Relaxed crystal structures

LiSnTe2 (C2/c), relaxed in r2SCAN:
{"group": "C2/c", "cell": {"a": 8.573, "b": 17.141, "c": 7.413, "beta": 124.99}, "sites": [["Li", "4e", 0, 0.0742, 0.25], ["Li", "4e", 0, 0.7985, 0.25], ["Sn", "4e", 0, 0.3146, 0.25], ["Sn", "4e", 0, 0.559, 0.25], ["Te", "8f", 0.2444, 0.0628, 0.7457], ["Te", "8f", 0.2479, 0.1862, 0.2466]]}

LiSnTe2 (R-3m), relaxed in r2SCAN:
{"group": "R-3m", "cell": {"a": 4.249, "c": 21.249}, "sites": [["Li", "3a", 0, 0, 0], ["Sn", "3b", 0, 0, 0.5], ["Te", "6c", 0, 0, 0.2525]]}
